Relaxed structures from a DFT study of an O dangling bond (backed by two Al) near the interface of amorphous Al2O3 on monolayer MoS2

They can include metastable forms and reference structures, such as a clean host or a free molecule. Learned potentials proposed many of the starting structures, and made any amorphous part.

A periodic cell (Al60H7Mo16O94S32, charge +1), relaxed in HSE06+D3(BJ):
209
Lattice="12.6898 0 0 0 10.9897 0 0 0 19.6064" pbc="T T T"
S 3.743 1.559 1.712
S 6.915 1.559 1.742
S 10.068 1.554 1.745
S 2.146 4.296 1.734
S 5.327 4.292 1.727
S 8.49 4.291 1.747
S 11.66 4.291 1.732
S 0.558 7.031 1.701
S 3.749 7.034 1.699
S 6.911 7.042 1.729
S 10.07 7.045 1.73
S 2.16 9.789 1.7
S 5.337 9.801 1.713
S 8.493 9.804 1.736
S 11.639 9.797 1.722
S 0.542 1.568 1.765
Mo 2.154 0.635 3.238
Mo 2.158 6.136 3.239
Mo 0.553 8.869 3.221
Mo 3.748 8.866 3.229
Mo 5.318 0.641 3.258
Mo 8.488 0.637 3.287
Mo 11.655 0.628 3.271
Mo 0.559 3.4 3.291
Mo 3.735 3.386 3.26
Mo 6.902 3.386 3.283
Mo 10.08 3.383 3.289
Mo 5.316 6.124 3.254
Mo 8.488 6.124 3.268
Mo 11.666 6.129 3.256
Mo 6.91 8.883 3.257
Mo 10.073 8.878 3.267
S 2.152 9.762 4.719
S 0.572 1.545 4.78
S 3.729 1.545 4.774
S 10.078 1.548 4.804
S 6.894 1.551 4.815
S 2.166 4.327 4.788
S 5.31 4.303 4.801
S 8.485 4.301 4.817
S 11.661 4.31 4.777
S 3.738 7.049 4.782
S 10.084 7.048 4.782
S 0.575 7.055 4.765
S 6.893 7.05 4.785
S 5.315 9.792 4.784
S 8.491 9.787 4.809
S 11.676 9.774 4.78
H 1.645 10.62 6.7
H 8.224 7.146 6.782
H 3.168 2.352 7.327
O 2.2 2.662 7.328
O 11.473 3.496 7.256
O 2.151 10.95 7.444
O 11.617 6.568 7.625
O 10.537 9.135 7.574
O 9.322 1.666 7.716
O 4.654 2.09 7.741
O 8.466 6.952 7.693
O 12.271 0.693 7.777
O 0.699 8.928 7.798
O 6.551 4.645 7.913
Al 10.984 1.994 8.01
O 1.062 5.385 8.018
O 3.791 4.829 8.073
Al 12.015 4.893 8.099
Al 10.212 7.551 8.144
Al 1.24 1.391 8.24
Al 11.947 9.917 8.184
Al 0.746 7.179 8.265
O 2.678 7.621 8.283
Al 5.199 3.659 8.373
O 4.446 9.947 8.387
Al 2.141 4.066 8.487
O 5.549 7.194 8.535
Al 2.471 9.429 8.455
Al 7.054 6.129 8.567
Al 5.069 0.665 8.684
Al 3.898 6.451 8.744
O 6.733 1.101 9.092
Al 8.476 1.439 9.203
O 0.564 2.891 9.203
Al 5.442 8.783 9.328
O 2.314 1.147 9.645
O 10.912 1.97 9.824
O 11.548 4.857 9.804
O 10.081 7.234 9.84
O 0.19 7.352 9.95
O 11.97 9.948 9.957
O 9.313 0.115 10.092
O 5.26 3.447 10.155
O 2.663 3.8 10.151
O 6.812 9.41 10.17
O 2.092 9.695 10.208
O 7.556 6.227 10.254
O 4.792 0.572 10.484
O 8.003 2.593 10.531
O 3.672 6.208 10.501
Al 1.641 2.452 10.649
Al 11.797 3.288 10.599
Al 11.158 0.355 10.731
Al 11.498 6.424 10.705
Al 6.212 1.956 10.802
O 4.58 8.623 10.847
Al 3.069 0.17 10.93
Al 0.52 8.886 10.864
Al 8.173 10.169 10.984
Al 4.003 4.504 11.092
Al 8.899 7.169 11.247
O 0.094 0.981 11.354
Al 3.371 7.602 11.608
Al 6.827 5.635 11.733
O 9.1 8.875 11.724
Al 5.58 10.014 11.687
O 0.486 3.29 11.804
O 7.014 0.231 11.923
O 10.549 3.547 11.95
Al 8.828 3.137 11.953
O 10.206 6.256 12.04
O 2.578 1.703 12.125
O 1.704 7.969 12.091
O 12.536 5.739 12.2
O 5.308 5.018 12.259
O 11.994 8.454 12.256
O 3.854 10.375 12.398
O 10.602 10.87 12.428
O 5.865 2.332 12.563
O 7.709 4.343 12.601
O 2.851 4.433 12.618
O 7.724 6.828 12.675
Al 0.717 1.587 12.875
Al 10.465 9.151 12.884
Al 10.922 4.951 13.015
O 8.808 1.841 13.123
Al 0.975 4.479 13.059
Al 0.404 7.213 13.08
O 6.173 9.08 13.116
O 3.963 7.184 13.288
Al 7.074 1.3 13.543
Al 10.301 1.091 13.64
Al 3.173 2.76 13.587
Al 6.082 3.855 13.627
O 1.379 0.085 13.773
Al 3.112 10.884 13.844
Al 3.346 5.646 13.982
Al 8.115 5.758 14.027
O 11.98 1.587 14.058
O 1.448 2.905 14.104
O 1.514 5.933 14.103
Al 4.876 8.467 14.099
O 9.633 4.829 14.244
O 12.159 4.392 14.254
O 4.33 3.924 14.433
O 9.45 8.731 14.366
O 3.712 1.35 14.625
O 12.052 7.212 14.621
O 6.564 5.288 14.741
Al 7.466 9.199 14.67
O 6.934 10.958 14.723
O 6.871 2.66 14.758
O 3.623 9.549 14.898
O 11.716 9.821 14.928
Al 0.228 0.049 15.082
O 9.765 0.487 15.154
Al 12.574 2.891 15.344
O 6.007 8.292 15.417
Al 0.048 5.7 15.6
O 8.484 6.617 15.623
Al 10.153 7.165 15.667
O 3.603 5.884 15.787
Al 12.517 8.45 15.947
Al 10.02 9.841 15.93
Al 9.909 4.399 15.965
O 0.495 1.365 16.249
O 10.794 2.872 16.183
Al 4.437 4.37 16.178
O 11.009 5.715 16.343
O 1.119 9.717 16.263
O 8.233 9.674 16.343
Al 4.075 1.495 16.364
O 0.67 4.175 16.427
Al 7.026 2.811 16.514
Al 7.11 5.568 16.512
Al 2.865 9.578 16.479
Al 7.067 0.077 16.554
Al 9.837 1.453 16.609
O 0.954 7.074 16.554
O 8.341 4.187 16.72
O 10.862 8.391 16.713
O 5.731 1.365 16.824
O 3.361 3.076 16.792
O 5.917 4.145 16.993
O 8.151 1.495 17.077
Al 2.612 6.66 17.074
Al 5.577 8.13 17.107
O 3.023 0.255 17.177
O 3.632 8.183 17.277
O 10.549 0.065 17.436
Al 1.96 3.88 17.565
O 6.346 6.714 17.601
O 5.954 9.838 17.626
Al 1.36 0.817 17.653
H 11.288 10.957 18.044
O 2.54 5.359 18.207
H 5.346 10.326 18.183
O 1.534 2.412 18.542
H 0.46 9.945 18.753
O 0.461 10.898 18.823
H 1.03 2.434 19.361

A periodic cell (Al120H15Mo32O188S64, net moment 1 μB), relaxed in HSE06+D3(BJ):
419
Lattice="12.6898 10.9897 0 -12.6898 10.9897 0 0 0 19.6064" pbc="T T T"
S 0.44 7.182 1.547
S 0.417 1.706 1.628
S -4.323 4.437 1.564
S -1.142 4.437 1.564
S 2.019 4.432 1.59
S -5.908 7.184 1.574
S -2.745 7.195 1.565
S 3.622 7.17 1.56
S 6.785 7.177 1.577
S -10.651 9.924 1.58
S -7.484 9.93 1.57
S -4.323 9.937 1.577
S -1.183 9.936 1.581
S 2.039 9.925 1.571
S 5.207 9.926 1.563
S 8.369 9.927 1.572
S -9.072 12.684 1.57
S -5.903 12.683 1.577
S -2.74 12.684 1.582
S 0.412 12.702 1.63
S 3.616 12.685 1.563
S 6.785 12.681 1.564
S 9.954 12.678 1.574
S -7.492 15.421 1.574
S -4.32 15.423 1.579
S -1.144 15.426 1.58
S 2.015 15.425 1.593
S 5.195 15.425 1.567
S -2.741 18.177 1.575
S 0.439 18.169 1.56
S 3.62 18.164 1.565
S -1.177 20.919 1.585
Mo -2.733 3.531 3.104
Mo 0.433 3.54 3.138
Mo 3.611 3.521 3.117
Mo -4.321 6.265 3.104
Mo -1.147 6.275 3.088
Mo 2.027 6.274 3.098
Mo 5.196 6.259 3.113
Mo -9.063 9.001 3.104
Mo -5.902 9.017 3.114
Mo -2.743 9.019 3.12
Mo 0.421 9.011 3.086
Mo 3.625 9 3.096
Mo 6.787 9.015 3.111
Mo 9.947 9.017 3.123
Mo -10.659 11.77 3.106
Mo -7.491 11.764 3.109
Mo -4.323 11.765 3.12
Mo -1.164 11.76 3.125
Mo 2.03 11.77 3.1
Mo 5.197 11.762 3.099
Mo 8.363 11.761 3.106
Mo 11.531 11.757 3.123
Mo -5.908 14.51 3.119
Mo -2.733 14.515 3.122
Mo 0.435 14.53 3.146
Mo 3.612 14.51 3.113
Mo 6.782 14.51 3.107
Mo 5.197 17.25 3.111
Mo -4.321 17.253 3.113
Mo -1.146 17.263 3.104
Mo 2.028 17.263 3.106
Mo 0.423 19.999 3.098
S -4.32 4.435 4.646
S -1.158 4.472 4.634
S -5.904 7.181 4.647
S -2.729 7.181 4.637
S 0.436 7.188 4.629
S 3.61 7.18 4.645
S -10.671 9.914 4.6
S -7.491 9.932 4.648
S -1.146 9.924 4.65
S 2.016 9.912 4.587
S 5.196 9.932 4.641
S -9.074 12.673 4.64
S 3.617 12.67 4.632
S 6.778 12.678 4.644
S 9.946 12.689 4.639
S -2.732 18.172 4.647
S 0.441 18.177 4.642
S 3.615 18.168 4.65
S 0.438 1.691 4.656
S 2.03 4.457 4.657
S 6.782 7.182 4.65
S -4.323 9.934 4.662
S 8.363 9.936 4.657
S -5.912 12.678 4.657
S -2.74 12.685 4.66
S 0.439 12.676 4.658
S -7.496 15.422 4.657
S -4.321 15.424 4.66
S 2.037 15.444 4.66
S 5.199 15.419 4.65
S -1.155 15.455 4.652
S -1.147 20.915 4.654
H -10.707 10.629 6.589
H 2.043 10.573 6.566
H -4.356 6.976 6.773
H -4.346 17.946 6.796
H 9.053 12.939 7.071
O -1.297 3.5 7.333
H -9.467 13.306 7.333
H 3.272 13.306 7.303
O 2.298 13.591 7.33
O 2.256 2.62 7.37
O 2.34 10.848 7.444
O -1.404 14.503 7.414
O -10.415 10.887 7.472
O -1.022 6.559 7.693
O -4.17 6.881 7.714
O -2.11 9.123 7.663
O 10.559 9.144 7.673
O -1.047 17.571 7.708
O -4.167 17.878 7.74
O -0.335 0.635 7.838
O -0.272 11.594 7.849
O -7.964 13.024 7.786
O 4.748 13.006 7.778
O 0.776 8.871 7.87
O -3.073 12.538 7.897
O 9.461 12.622 7.877
O 0.755 19.868 7.861
O -6.047 15.549 8.04
O 6.622 15.547 8.016
O 3.862 4.777 8.124
Al -0.668 4.872 8.123
O 1.086 5.326 8.065
O 3.834 15.752 8.119
Al -0.713 15.889 8.142
O 1.051 16.306 8.056
Al 1.344 1.304 8.236
Al -1.434 2.022 8.175
Al -2.442 7.53 8.181
Al -0.665 9.85 8.226
Al 1.421 12.251 8.186
Al -2.458 18.547 8.21
Al -0.68 20.855 8.226
Al 0.783 7.122 8.305
O 2.745 7.549 8.322
Al -1.265 13.032 8.286
Al 0.771 18.116 8.3
O 2.725 18.545 8.313
O -8.132 9.891 8.422
O 4.582 9.874 8.445
Al -7.433 14.586 8.418
Al 5.24 14.581 8.407
Al 2.209 4.042 8.484
Al 2.539 9.342 8.482
Al -10.179 9.358 8.47
Al 2.171 15.001 8.467
Al -5.574 6.069 8.604
O -7.085 7.124 8.579
O 5.627 7.125 8.61
Al -5.558 17.058 8.637
Al -7.522 11.597 8.692
Al 5.175 11.583 8.706
Al 3.973 6.4 8.784
Al 3.948 17.382 8.765
O -5.854 12.086 9.128
O 6.84 12.051 9.142
O 0.524 13.714 9.107
O 0.505 2.757 9.21
Al -7.169 8.72 9.358
Al 5.543 8.716 9.394
Al -4.142 12.427 9.379
Al 8.557 12.383 9.41
O -10.327 12.088 9.671
O 2.391 12.072 9.653
O -1.812 1.922 9.932
O -1.106 4.82 9.852
O -2.577 7.199 9.883
O -1.115 15.846 9.88
O -2.584 18.226 9.916
O 0.247 7.3 10.005
O -0.649 9.892 10.011
O -1.71 12.934 10.043
O 0.249 18.298 10.003
O -0.647 20.893 10.01
O -3.306 11.06 10.119
O 2.634 3.75 10.168
O -5.803 9.36 10.21
O -10.518 9.644 10.233
O 2.183 9.631 10.241
O 9.374 11.023 10.176
O -7.431 14.366 10.208
O 5.239 14.353 10.194
O 2.591 14.716 10.158
O -5.093 6.193 10.303
O 6.903 9.338 10.267
O -5.078 17.185 10.338
O 3.709 6.154 10.538
O -7.819 11.522 10.498
O 4.874 11.512 10.516
O 3.695 17.133 10.52
Al 1.575 13.318 10.631
O -4.639 13.592 10.622
O 8.031 13.562 10.633
Al 1.618 2.375 10.656
Al -0.895 3.266 10.673
Al -1.154 6.393 10.742
Al -1.391 11.283 10.827
Al 11.233 11.274 10.81
Al -0.963 14.352 10.775
Al -1.155 17.433 10.774
O -8.03 8.557 10.883
O 4.665 8.557 10.908
Al 0.596 8.835 10.904
Al -9.552 11.125 10.942
Al -6.468 12.908 10.856
Al 6.216 12.905 10.857
Al 0.596 19.831 10.901
Al -4.446 10.118 11.029
Al 3.138 11.121 10.957
Al 4.002 4.442 11.115
Al 8.246 10.101 11.104
Al 3.976 15.414 11.093
Al -3.749 7.141 11.297
Al -3.75 18.152 11.341
O 0.16 0.943 11.379
O 0.267 11.861 11.387
Al 3.427 7.554 11.642
Al 3.434 18.534 11.625
Al -7.045 9.96 11.717
Al 5.643 9.955 11.747
O 0.504 3.25 11.835
Al -5.851 5.613 11.774
O -3.517 8.845 11.789
O 0.48 14.216 11.827
Al -5.845 16.61 11.804
O 9.181 8.844 11.872
O -2.123 3.535 12.014
O -5.611 11.18 11.957
O 7.072 11.168 11.999
O -2.442 6.238 12.093
O 1.765 7.923 12.136
O -10.069 12.656 12.145
O 2.63 12.654 12.146
Al -3.857 14.126 12.075
Al 8.853 14.116 12.056
O -2.161 14.583 12.078
O -2.435 17.262 12.126
O 1.777 18.914 12.124
O -0.119 5.699 12.242
O -0.117 16.682 12.246
O 5.327 4.965 12.291
O -0.628 8.422 12.309
O 5.321 15.947 12.265
O -0.619 19.396 12.301
O -8.769 10.346 12.409
O 3.917 10.339 12.428
O -2.022 10.838 12.476
O 10.664 10.831 12.493
O 2.879 4.382 12.643
O -6.782 13.272 12.613
O 5.893 13.271 12.614
O 2.876 15.363 12.627
O -4.97 4.322 12.661
O -4.939 6.799 12.717
O -4.976 15.317 12.696
O 7.744 6.804 12.757
Al 0.76 1.55 12.907
Al 0.792 12.518 12.923
Al -2.145 9.113 12.973
Al -2.102 20.108 13.045
Al 1.007 4.435 13.09
Al -1.73 4.941 13.072
Al 0.459 7.166 13.121
Al 1.01 15.414 13.087
Al -1.738 15.984 13.126
Al 0.486 18.148 13.119
O -6.465 9.039 13.154
O 6.219 9.032 13.188
O -3.844 12.79 13.185
O 8.842 12.797 13.191
O 4.014 7.136 13.324
O 4.027 18.123 13.303
Al -5.582 12.243 13.598
Al 7.102 12.244 13.605
Al -9.487 13.703 13.615
Al 3.217 13.702 13.603
Al -2.347 12.039 13.695
Al 10.336 12.043 13.693
Al -6.593 14.805 13.684
Al 6.099 14.807 13.666
Al -9.536 10.842 13.849
O -11.272 11.03 13.772
O 1.436 11.029 13.814
Al 3.17 10.841 13.875
Al 3.389 5.597 14.007
Al 3.402 16.583 13.991
O -0.679 1.553 14.072
O 1.479 2.86 14.13
Al -4.56 5.726 14.072
O 1.558 5.884 14.129
Al -7.767 8.419 14.128
O -0.672 12.548 14.064
O 1.486 13.852 14.124
Al -4.582 16.731 14.122
O 1.575 16.868 14.115
Al 4.917 8.41 14.158
O -0.5 4.348 14.293
O -3.036 4.797 14.284
O -0.499 15.346 14.306
O -3.043 15.834 14.329
O -3.213 8.674 14.418
O 4.349 3.878 14.471
O 9.478 8.637 14.471
O 4.351 14.879 14.46
O -8.943 12.292 14.645
O -0.579 18.132 14.641
O -0.603 7.152 14.652
Al -5.184 9.153 14.718
Al 7.49 9.152 14.743
O 3.76 12.3 14.653
O -5.724 10.911 14.768
O 6.962 10.915 14.787
O -5.79 13.609 14.806
O 6.892 13.613 14.801
O -6.131 16.24 14.81
O 6.576 16.244 14.775
O -9.02 9.51 14.902
O 3.677 9.512 14.932
O -0.959 9.763 14.921
O -0.97 20.733 14.863
Al -12.425 10.946 15.078
Al 0.282 10.947 15.115
O -2.896 11.428 15.194
O 9.793 11.418 15.194
Al -0.091 2.832 15.371
Al -0.092 13.826 15.374
O 6.035 8.249 15.487
O -6.649 8.258 15.456
Al 0.066 5.643 15.646
O -4.195 6.575 15.67
Al -2.528 7.12 15.717
Al 0.064 16.636 15.656
O -4.229 17.566 15.735
O 3.644 5.854 15.801
O 3.652 16.852 15.788
Al -2.567 18.124 15.756
Al -2.763 4.347 16.006
Al -0.143 8.381 15.979
Al -2.64 9.798 15.987
Al 10.039 9.797 16.001
Al -2.768 15.347 16.04
Al -0.141 19.362 15.958
O 0.507 1.288 16.241
O -1.878 2.817 16.206
Al 4.443 4.33 16.23
O 1.163 9.626 16.2
O -1.881 13.814 16.213
Al 4.446 15.328 16.221
O 1.154 20.614 16.157
O 0.513 12.295 16.255
O -1.666 5.666 16.379
O -4.427 9.628 16.386
O 8.256 9.633 16.409
Al -8.593 12.428 16.391
Al 4.102 12.437 16.401
O -1.67 16.675 16.398
O 0.688 4.114 16.459
Al -9.805 9.531 16.474
Al 2.893 9.536 16.504
O 0.689 15.109 16.465
Al -5.572 5.517 16.552
O 0.973 7.003 16.593
Al -5.603 11.012 16.606
Al 7.083 11.021 16.623
Al -5.65 13.742 16.568
Al 7.045 13.752 16.561
Al -5.588 16.497 16.595
O 0.98 17.995 16.59
O -1.793 8.343 16.741
Al -2.825 12.384 16.661
Al 9.868 12.383 16.657
O -1.776 19.345 16.744
O 3.374 3.015 16.803
O -4.334 4.141 16.751
O 3.379 14.015 16.802
O -4.34 15.124 16.778
O -6.938 12.302 16.854
O 5.757 12.314 16.868
O -6.767 15.07 17.042
O 5.931 15.086 17.02
Al 2.643 6.616 17.093
Al -7.099 8.083 17.142
O -4.515 12.428 17.117
O 8.18 12.437 17.117
Al 2.653 17.611 17.08
Al 5.58 8.079 17.172
O -9.673 11.191 17.176
O 3.022 11.204 17.191
O -9.038 8.147 17.279
O 3.646 8.14 17.302
O -2.107 10.987 17.457
O 10.588 10.984 17.453
Al 1.985 3.826 17.594
O -6.345 6.659 17.624
Al 1.992 14.826 17.595
O 6.317 6.648 17.663
O -6.714 9.783 17.66
O 5.963 9.785 17.676
Al -11.317 11.783 17.663
Al 1.379 11.797 17.678
H 11.352 10.843 18.036
H -1.342 10.856 18.041
O 2.618 5.295 18.189
O 2.631 16.295 18.183
H -7.206 10.21 18.365
H 5.492 10.206 18.398
O 1.548 2.366 18.542
O 1.558 13.372 18.552
O -12.333 10.826 18.66
O 0.355 10.854 18.681
H 0.626 10.086 19.178
H 0.641 21.082 19.198
H 1.039 2.369 19.368
H 1.049 13.378 19.377
